Relaxed structures: amorphous Sb20Ge14S66

A learned potential made each cell by melting and quenching, and DFT then relaxed it at 0 K.

A cell of the glass, with its volume free (14 Ge, 66 S and 20 Sb atoms), relaxed in r2SCAN+rVV10:
100
Lattice="13.999 0 0 0 13.999 0 0 0 13.999" pbc="T T T"
S 10.381 6.68 0.268
S 10.719 10.375 0.306
Sb 0.741 10.619 0.28
Ge 7.665 4.05 0.435
Ge 4.46 9.757 0.408
S 6.376 2.169 0.671
S 4.661 11.892 0.946
Sb 9.413 1.095 1.097
S 6.502 5.737 1.342
S 7.762 9.578 1.308
S 9.627 3.549 1.407
Ge 1.5 5.425 1.577
S 11.692 0.451 1.741
S 13.283 5.008 1.767
S 4.733 8.47 2.225
S 2.968 3.945 2.42
Sb 10.236 9.193 2.436
S 1.706 11.231 2.428
S 12.797 8.861 2.697
Ge 6.482 1.718 2.85
S 6.507 9.32 2.867
S 4.619 0.447 3.012
S 1.907 7.129 2.953
Sb 6.01 11.938 3.018
Sb 13.431 11.863 3.156
S 8.35 0.606 3.301
S 10.131 11.482 3.392
Ge 6.646 5.411 3.546
Sb 12.673 1.713 3.58
S 0.397 0.053 3.992
S 6.231 3.339 4.357
Sb 2.873 5.352 4.444
S 8.544 6.134 4.383
S 4.342 11.384 4.73
S 0.473 4.345 4.824
S 5.12 6.505 4.75
Sb 9.425 3.819 4.943
Ge 12.75 8.96 4.903
S 11.054 1.142 5.449
Sb 4.086 13.718 5.397
S 13.596 10.934 5.471
S 1.222 2.676 5.696
S 13.792 7.177 5.685
S 10.678 8.774 5.741
S 3.205 2.952 5.869
Sb 10.204 11.204 5.865
S 7.742 10.698 6.055
S 6.335 0.307 6.183
S 11.303 4.815 6.225
S 8.307 3.43 7.106
S 2.532 9.363 7.054
Ge 7.132 12.471 7.227
Ge 12.286 1.289 7.315
Ge 1.025 7.77 7.442
S 2.403 5.999 7.495
S 0.135 2.714 7.568
S 12.86 13.25 7.76
Ge 10.261 4.016 8.02
Sb 4.237 7.783 7.986
S 8.816 13.525 8.198
S 5.263 11.976 8.366
Sb 1.372 13.988 8.433
Sb 8.056 6.629 8.577
Sb 13.084 10.372 8.89
S 11.252 2.268 9.03
S 10.581 10.217 8.951
S 5.744 10.102 9.102
S 6.293 5.016 9.198
S 13.726 7.986 9.247
S 3.635 1.13 9.324
S 1.894 11.742 9.471
S 9.99 5.485 9.633
Sb 10.119 12.418 10.051
Sb 6.375 1.057 10.3
S 3.519 7.693 10.336
S 0.361 0.603 10.613
S 1.743 3.882 10.565
S 7.619 7.775 10.689
Ge 3.234 2.312 11.143
Sb 4.123 9.982 11.062
Ge 0.744 12.494 11.228
S 12.985 11.07 11.296
S 8.43 11.186 11.286
Sb 6.176 5.894 11.5
S 5.326 2.936 11.643
S 8.495 0.847 11.746
S 5.383 13.303 11.729
S 12.537 4.436 12.27
S 8.148 4.54 12.354
Ge 0.71 4.037 12.528
Sb 10.939 8.551 12.693
S 5.846 9.289 12.731
Sb 7.527 12.884 12.851
S 13.321 7.846 13.058
S 1.782 12.558 13.164
S 2.833 1.784 13.313
S 1.964 5.677 13.426
S 0.838 2.088 13.619
S 2.514 9.013 13.607
Ge 12.465 5.98 13.905

A cell of the glass, with its volume free (14 Ge, 66 S and 20 Sb atoms), relaxed in r2SCAN+rVV10:
100
Lattice="13.9937 0 0 0 13.9937 0 0 0 13.9937" pbc="T T T"
Sb 7.054 8.597 0.175
S 6.719 6.112 0.276
Sb 13.351 5.45 0.77
S 12.943 10.024 1.127
S 10.041 4.081 1.236
S 12.763 1.874 1.369
S 11.419 6.852 1.508
Ge 13.049 13.689 1.496
S 2.11 9.901 1.601
Sb 10.308 1.681 1.653
S 5.458 9.915 1.701
S 3.56 6.429 1.776
Ge 3.814 1.889 1.961
Sb 10.741 10.833 2.067
S 1.143 13.292 2.12
S 5.68 3.109 2.165
S 8.453 8.351 2.217
Ge 12.657 8.358 2.597
S 1.98 3.01 2.663
S 11.62 12.967 3.051
S 4.358 0.127 3.204
Sb 2.698 8.209 3.206
Ge 7.056 9.785 3.192
Sb 0.772 11.154 3.283
Sb 6.6 1.209 3.43
S 0.345 7.191 3.482
Sb 10.525 4.469 3.618
S 8.14 11.723 3.606
S 10.102 2.041 4.043
S 8.204 5.183 4.008
S 11.357 9.461 4.033
S 2.89 11.323 4.64
Ge 2.075 2.817 4.835
S 5.8 9.319 5.034
S 13.921 2.913 5.537
S 6.291 2.304 5.655
S 3.217 4.579 5.727
S 2.757 0.985 5.877
Ge 8.471 5.899 6.072
S 9.092 8.086 6.08
Sb 7.872 11.626 6.105
S 5.667 12.691 6.224
S 0.062 9.67 6.295
S 12.293 6.718 6.395
Ge 2.124 10.511 6.54
Ge 6.975 8.341 6.667
S 8.869 13.823 6.69
Ge 6.754 0.537 6.897
S 6.412 6.195 6.937
Sb 0.808 7.401 6.944
S 0.062 13.031 6.919
S 9.715 4.441 7.224
Sb 0.744 1.53 7.337
S 3.636 3.71 7.553
S 3.193 8.933 7.566
S 1.735 12.342 7.91
S 11.421 10.399 8.223
Sb 11.616 5.641 8.382
S 12.592 2.168 8.646
S 2.001 3.429 8.634
Sb 11.639 12.82 8.65
S 6.471 9.408 8.673
S 6.105 0.876 9.036
S 9.828 7.371 9.224
S 0.272 7.323 9.367
S 7.994 10.5 9.351
Sb 0.156 9.762 9.858
S 7.802 1.454 10.049
Sb 7.193 3.871 9.972
S 13.483 13.07 10.291
Sb 10.357 9.628 10.381
Sb 3.547 11.156 10.43
Ge 12.991 1.225 10.632
S 6.743 6.924 10.669
S 10.112 12.293 10.738
Ge 8.907 6.592 11.167
S 9.22 4.42 11.345
S 3.531 13.434 11.344
Sb 0.59 4.403 11.541
S 12.443 9.352 11.589
S 0.762 1.927 11.706
S 1.778 10.051 11.718
S 11.051 1.465 11.782
S 5.513 3.724 11.813
Sb 6.697 12.407 11.916
S 3.81 7.15 12.144
S 5.198 10.44 12.134
Ge 5.655 5.87 12.351
Ge 10.962 13.369 12.546
S 12.398 4.741 12.595
S 9.671 8.082 12.576
S 8.53 11.254 13.247
S 2.076 4.265 13.513
S 12.877 12.671 13.457
S 0.53 7.392 13.669
Ge 2.511 6.437 13.813
Sb 3.72 12.973 13.792
S 3.128 1.374 13.93
S 9.227 13.069 13.973
S 6.088 13.57 13.972

A cell of the glass, with its volume free (14 Ge, 66 S and 20 Sb atoms), relaxed in r2SCAN+rVV10:
100
Lattice="13.8898 0 0 0 13.8898 0 0 0 13.8898" pbc="T T T"
Sb 5.485 12.569 0.146
S 8.471 8.473 0.152
Sb 13.486 10.847 0.341
Ge 8.751 6.266 0.509
S 12.245 8.748 0.714
S 3.081 12.607 0.657
S 13.508 0.571 0.899
Sb 8.923 0.755 1.022
S 9.914 12.347 0.983
S 4.573 7.184 1.258
S 1.247 5.75 1.387
S 10.622 2.455 1.64
Sb 13.665 3.094 1.595
Sb 3.921 4.973 1.731
S 6.143 10.745 1.775
S 2.264 2.546 1.85
S 5.854 3.464 2.153
Sb 2.618 9.465 2.225
S 0.877 7.494 2.291
S 8.295 5.666 2.603
S 0.528 10.802 2.63
S 4.997 0.052 2.91
S 11.877 5.995 3.052
S 9.493 8.966 3.161
S 8.499 0.574 3.48
Ge 9.881 6.839 3.642
Ge 5.517 11.857 3.563
Ge 10.456 1.626 3.711
Sb 2.631 13.519 3.787
S 12.115 0.124 3.905
S 13.833 3.15 4.084
S 3.379 5.241 4.15
S 1.957 7.956 4.125
S 3.492 11.18 4.306
Sb 5.865 2.726 4.495
Ge 12.141 4.453 4.647
S 6.016 8.333 4.693
S 3.452 3.381 4.872
Sb 10.468 10.413 4.915
S 10.26 3.304 5.146
S 6.98 11.922 5.241
S 6.778 4.757 5.583
S 12.379 9.042 5.614
S 9.587 6.473 5.812
S 3.548 0.462 5.899
Ge 7.023 9.831 6.019
Ge 12.461 0.083 6.115
Sb 3.994 8.461 6.144
S 0.382 12.591 6.123
S 13.039 5.569 6.376
Ge 11.533 7.23 6.609
S 9.049 9.696 6.867
S 10.642 12.974 6.874
S 12.895 1.998 7.121
S 4.026 6.196 7.118
S 7.928 1.588 7.205
Ge 2.055 13.492 7.307
Ge 7.286 3.693 7.47
S 5.697 9.587 7.855
S 2.933 11.573 8.073
S 8.881 4.951 8.379
S 1.135 7.991 8.588
Sb 11.094 1.506 8.798
S 11.35 7.594 8.804
S 1.992 1.106 8.949
S 5.575 3.416 8.888
Ge 2.883 6.712 8.977
Sb 6.422 7.319 8.975
S 4.541 12.469 8.989
Sb 11.275 11.687 9.183
Sb 6.707 1.272 9.413
Sb 13.353 6.2 9.385
S 8.919 12.593 9.627
S 12.602 13.649 9.726
S 2.249 4.824 9.957
S 11.729 3.454 10.239
S 4.366 7.734 10.334
Ge 3.294 13.767 10.339
S 7.865 8.249 10.65
Sb 9.443 4.298 10.712
S 8.348 2.121 11.064
S 1.659 12.527 11.243
S 4.616 0.999 11.65
S 8.306 12.24 11.565
S 13.451 7.081 11.698
S 11.559 11.009 11.752
Sb 2.006 5.687 12.336
S 4.921 10.895 12.252
S 10.923 0.784 12.477
Sb 11.196 7.922 12.534
S 0.556 3.721 12.561
Sb 6.462 7.776 12.735
Ge 2.795 11.335 12.711
Ge 10.25 12.506 12.67
S 12.975 0.603 12.819
S 7.15 5.402 13.112
Sb 2.386 2.106 13.239
S 3.971 4.077 13.157
S 1.518 9.581 13.157
S 10.793 5.74 13.7

A cell of the glass, with its volume free (14 Ge, 66 S and 20 Sb atoms), relaxed in r2SCAN+rVV10:
100
Lattice="14.1575 0 0 0 14.1575 0 0 0 14.1575" pbc="T T T"
S 2.811 6.65 0.026
Sb 10.676 10.596 0.217
S 6.523 2.165 0.555
Ge 4.892 7.208 0.589
S 6.382 5.579 0.653
S 2.525 10.279 0.685
S 3.36 3.005 1.087
S 9.175 8.89 1.266
S 6.523 13.258 1.402
S 0.372 4.843 1.625
S 12.869 10.279 1.623
S 2.308 13.545 1.592
Ge 12.321 4.405 1.668
Sb 2.179 8.193 1.945
Sb 5.999 10.967 2.205
Sb 14.155 1.425 2.296
S 11.19 6.199 2.366
S 10.129 12.069 2.411
Sb 4.601 0.112 2.51
S 3.66 4.409 2.451
S 11.881 2.49 2.672
S 4.541 7.947 2.681
Ge 12.26 11.875 3.052
Sb 9.535 9.651 3.551
S 13.405 13.677 3.642
S 5.188 3.982 3.775
S 4.543 12.125 3.849
Sb 1.348 4.399 3.926
Sb 9.622 5.108 3.865
S 1.479 10.709 3.865
S 8.108 7.079 3.956
S 7.413 10.63 4.197
S 13.23 7.917 4.462
S 2.175 2.27 4.993
S 2.3 6.279 5.093
S 13.457 4.476 5.195
Ge 13.984 9.883 5.156
S 12.205 11.212 5.224
S 5.513 0.887 5.509
Ge 4.28 2.762 5.48
Sb 2.958 10.699 5.848
S 5.362 7.686 5.997
S 10.675 5.757 6.058
Sb 0.093 6.602 6.259
S 7.847 3.475 6.358
Sb 7.66 6.911 6.455
S 11.041 2.104 6.944
S 2.615 12.959 6.864
Ge 9.858 3.974 7.148
S 8.51 9.197 7.065
S 0.919 9.742 7.073
S 6.339 12.168 7.22
Ge 4.69 13.729 7.151
S 4.51 3.905 7.322
S 0.015 1.164 7.471
Sb 2.107 3.93 8.129
Sb 4.915 8.484 8.257
S 2.929 7.054 8.485
Ge 12.577 2.316 8.551
S 1.604 1.539 8.694
Sb 7.339 3.223 8.903
S 8.482 0.995 8.961
S 13.258 4.405 8.989
S 4.797 0.743 9.075
Ge 9.285 8.818 9.094
S 9.43 4.506 9.246
S 6.585 11.912 9.25
S 11.128 7.586 9.415
S 6.476 6.938 9.475
Ge 6.776 14.086 9.82
S 10.116 10.741 9.889
S 13.666 10.084 10.352
S 2.845 4.049 10.45
S 7.616 8.274 10.529
S 12.155 1.664 10.627
Ge 11.638 9.346 10.749
Sb 2.995 6.488 10.897
Sb 2.983 12.926 11.142
S 0.56 6.668 11.223
S 2.687 9.498 11.218
Sb 13.44 3.694 11.392
S 7.612 3.601 11.888
S 6.718 14.084 12.035
Sb 9.846 13.143 12.091
S 3.024 0.962 12.34
S 11.592 5.086 12.278
Sb 0.483 8.934 12.285
S 0.986 12.408 12.47
S 4.696 11.976 12.693
S 11.374 8.649 12.853
Ge 7.824 1.68 12.964
Ge 3.842 10 13.076
S 11.899 12.34 13.184
Sb 5.393 3.847 13.35
S 5.663 8.728 13.317
S 8.622 11.39 13.304
S 9.725 0.888 13.692
Ge 1.591 14.141 13.735
S 11.493 3.737 13.819
S 13.836 1.083 14.068

A cell of the glass, with its volume free (14 Ge, 66 S and 20 Sb atoms), relaxed in r2SCAN+rVV10:
100
Lattice="14.1177 0 0 0 14.1177 0 0 0 14.1177" pbc="T T T"
Sb 2.242 9.615 0.387
S 13.608 3.462 0.524
Ge 12.022 1.878 0.735
Sb 7.741 9.935 0.984
S 2.534 1.137 1.124
S 9.727 11.422 1.275
S 0.472 6.818 1.506
S 8.231 0.493 1.601
Ge 2.047 5.257 1.595
Sb 1.243 13.269 1.847
S 8.522 7.775 1.871
S 8.365 3.787 2.102
S 4.042 9.677 2.075
S 4.079 6.047 2.173
S 11.406 5.254 2.253
S 7.335 2.078 2.549
S 11.419 1.498 2.827
S 0.846 10.145 3.08
S 1.505 3.885 3.292
S 11.977 8.52 3.29
S 3.222 12.962 3.314
Sb 10.316 3.566 3.637
Sb 13.194 6.373 3.579
Ge 2.931 10.8 3.651
S 3.553 6.73 4.043
S 7.149 10.264 3.955
Sb 8.798 8.393 4.21
S 4.732 3.151 4.54
Ge 3.038 4.665 4.753
Sb 13.137 10.126 4.775
S 7.281 13.72 4.992
S 7.108 6.828 5.154
S 13.128 3.644 5.433
S 3.658 10.031 5.571
Ge 7.764 11.666 5.587
S 10.738 6.098 5.792
S 10.002 11.343 5.846
S 0.831 12.271 6.031
S 13.944 8.354 6.326
S 5.053 2.526 6.454
Sb 0.909 2.611 6.623
S 3.82 13.735 6.648
S 2.214 4.737 6.809
S 12.372 0.342 6.95
Ge 11.84 4.572 6.988
S 7.356 7.717 6.999
S 6.728 3.45 7.196
Sb 11.708 7.861 7.3
Sb 2.872 11.611 7.317
Sb 6.21 13.857 7.262
S 6.58 11.39 7.455
S 10.544 2.976 7.841
Ge 13.723 12.901 7.794
Ge 10.26 11.516 8.061
Sb 5.702 5.448 8.276
S 8.08 6.241 8.289
S 12.458 11.2 8.511
Ge 12.276 1.788 8.642
S 12.628 5.942 8.56
S 14.114 3.047 8.842
S 9.411 13.369 8.931
S 9.273 9.936 9.225
S 0.996 13.729 9.242
S 3.764 8.402 9.53
S 5.665 7.932 10.148
S 5.391 0.564 10.17
Sb 0.461 8.068 10.155
S 5.066 4.353 10.406
S 4.442 11.779 10.367
S 12.188 8.665 10.507
S 11.783 1.2 10.728
S 9.617 4.346 10.723
Sb 8.613 11.887 10.79
Sb 7.049 2.157 11.033
Ge 3.323 10.02 11.069
S 1.118 10.275 11.08
Sb 9.174 6.672 11.37
Sb 13.773 13.954 11.608
S 1.245 1.734 11.782
S 10.898 11.98 11.827
S 8.629 0.418 12.033
Sb 11.683 4.011 12.036
Sb 5.114 6.296 11.982
Sb 4.194 13.596 12.071
S 0.353 6.854 12.322
Ge 12.508 7.872 12.564
S 8.805 9.344 12.847
S 7.323 6.149 12.963
S 4.228 9.353 12.977
S 10.945 6.351 13.207
S 6.02 2.282 13.293
Ge 10.545 10.591 13.493
S 5.918 12.713 13.639
Ge 7.179 0.417 13.736
S 10.371 2.846 13.7
S 2.593 4.269 13.775
Ge 1.312 2.401 13.904
S 1.983 12.032 13.938
S 12.463 9.523 14.042
S 12.818 14.099 14.104

A cell of the glass, with its volume free (14 Ge, 66 S and 20 Sb atoms), relaxed in r2SCAN+rVV10:
100
Lattice="14.2555 0 0 0 14.2555 0 0 0 14.2555" pbc="T T T"
S 8.688 10.947 0.116
S 13.387 7.168 0.336
Ge 11.199 7.623 0.264
S 12.029 0.454 0.519
S 5.043 1.876 0.595
S 8.59 2.163 0.789
S 10.039 5.805 0.85
S 5.371 11.297 1.013
Ge 5.034 9.141 1.326
S 6.88 7.868 1.582
S 10.715 9.041 1.886
S 13.857 4.026 1.981
Ge 13.482 6.236 2.369
Ge 11.631 0.119 2.697
Sb 9.739 7.03 2.99
S 5.198 4.917 3.061
S 1.118 7.138 3.131
S 9.956 12.916 3.089
S 4.176 8.635 3.334
Ge 5.775 7.046 3.41
S 13.34 13.061 3.381
Sb 1.705 3.751 3.688
S 0.86 1.422 3.763
Sb 8.809 1.647 3.88
S 11.347 1.942 3.894
S 11.913 6.297 3.947
S 5.874 1.616 4.144
S 7.101 11.449 4.42
S 8.702 4.047 4.53
Sb 11.649 11.666 4.458
S 9.868 9.746 5.059
Sb 6.333 4.295 5.176
S 0.019 4.471 5.342
S 6.847 6.911 5.312
Sb 0.627 6.844 5.531
S 5.769 12.381 5.6
S 13.655 10.347 5.655
Ge 6.439 0.337 5.83
Ge 1.594 1.126 5.821
S 3.213 2.708 5.915
S 8.478 10.829 5.908
S 2.342 13.285 5.947
S 8.617 0.507 6.131
S 2.936 6.395 6.233
S 11.278 12.732 6.609
S 11.277 5.038 7.073
S 0.003 1.677 7.323
Ge 12.893 11.394 7.404
Sb 2.321 4.408 7.614
S 5.383 0.736 7.768
Sb 11.773 7.371 7.822
Ge 1.918 12.564 8.025
S 2.592 10.445 8.283
Sb 8.954 5.152 8.4
S 11.231 1.639 8.478
S 4.524 4.498 8.639
S 14.076 12.823 8.649
S 9.527 7.484 8.838
Sb 12.537 3.723 9.042
S 1.174 1.758 9.103
S 12.143 10.078 9.06
Sb 7.182 14.181 9.214
S 7.753 2.302 9.592
S 5.964 10.938 9.616
S 3.128 13.459 9.66
Sb 0.916 7.386 9.758
Sb 6.322 8.408 9.894
Ge 3.827 11.357 9.939
S 12.8 6.64 9.981
Ge 9.873 2.106 10.145
S 7.003 5.542 10.199
S 3.886 8.026 10.313
Sb 11.19 12.075 10.276
S 10.433 4.316 10.446
S 0.039 1.076 10.641
S 1.501 5.16 10.616
S 9.08 10.882 10.739
Sb 3.989 5.029 11.018
S 5.711 14.086 11.25
S 13.273 2.665 11.428
S 3.825 2.593 11.504
S 10.1 0.786 11.907
S 0.879 8.517 11.938
S 3.341 11.138 12.122
Ge 3.055 8.948 12.223
S 6.907 8.304 12.301
Sb 8.02 6.073 12.357
S 10.713 8.271 12.465
S 11.899 11.637 12.563
Ge 10.029 10.416 12.712
S 7.032 13.653 12.758
Sb 6.596 11.233 13.065
Sb 6.819 2.59 13.285
Ge 3.364 2.727 13.681
Sb 10.707 2.294 13.808
Sb 0.5 4.084 13.807
S 6.323 4.965 13.769
S 1.391 1.796 14.144
S 2.842 4.854 14.184
S 3.488 8.129 14.241
